Relaxed crystal structures

Cs2AgScF6 (P4/mmm), relaxed in r2SCAN:
{"group": "P4/mmm", "cell": {"a": 6.608, "c": 4.267}, "sites": [["Cs", "2e", 0, 0.5, 0.5], ["Ag", "1c", 0.5, 0.5, 0], ["Sc", "1a", 0, 0, 0], ["F", "1b", 0, 0, 0.5], ["F", "1d", 0.5, 0.5, 0.5], ["F", "4j", 0.2125, 0.2125, 0]]}

Cs2NaScF6 (P4/mmm), relaxed in r2SCAN:
{"group": "P4/mmm", "cell": {"a": 6.358, "c": 4.299}, "sites": [["Cs", "2e", 0, 0.5, 0.5], ["Na", "1c", 0.5, 0.5, 0], ["Sc", "1a", 0, 0, 0], ["F", "1b", 0, 0, 0.5], ["F", "1d", 0.5, 0.5, 0.5], ["F", "4j", 0.2213, 0.2213, 0]]}

Cs2ScGaF6 (Pm), relaxed in r2SCAN:
{"group": "Pm", "cell": {"a": 7.079, "b": 4.071, "c": 7.306, "beta": 100.68}, "sites": [["Cs", "1b", 0.5, 0.5, 0.985], ["Cs", "1b", 0.929, 0.5, 0.5535], ["Ga", "1a", 0.4103, 0, 0.4717], ["Sc", "1a", 0.0084, 0, 0.0297], ["F", "1b", 0.0119, 0.5, 0.0303], ["F", "1b", 0.515, 0.5, 0.3986], ["F", "1a", 0.2756, 0, 0.2023], ["F", "1a", 0.8686, 0, 0.2413], ["F", "1a", 0.7702, 0, 0.8403], ["F", "1a", 0.1612, 0, 0.8264]]}

NaTl2ScF6 (P4/mmm), relaxed in r2SCAN:
{"group": "P4/mmm", "cell": {"a": 4.213, "c": 8.838}, "sites": [["Tl", "2h", 0.5, 0.5, 0.3009], ["Na", "1b", 0, 0, 0.5], ["Sc", "1a", 0, 0, 0], ["F", "2f", 0, 0.5, 0], ["F", "2e", 0, 0.5, 0.5], ["F", "2g", 0, 0, 0.2225]]}

Tl2AgScF6 (P-4m2), relaxed in r2SCAN:
{"group": "P-4m2", "cell": {"a": 4.095, "c": 10.782}, "sites": [["Tl", "2e", 0, 0, 0.2341], ["Ag", "1b", 0.5, 0.5, 0], ["Sc", "1c", 0.5, 0.5, 0.5], ["F", "2f", 0.5, 0.5, 0.3169], ["F", "2g", 0, 0.5, 0.0914], ["F", "2g", 0, 0.5, 0.5009]]}

Tl2AgScF6 (Fm-3m), relaxed in r2SCAN:
{"group": "Fm-3m", "cell": {"a": 8.802}, "sites": [["Tl", "8c", 0.25, 0.25, 0.25], ["Ag", "4b", 0.5, 0.5, 0.5], ["Sc", "4a", 0, 0, 0], ["F", "24e", 0.2282, 0, 0]]}
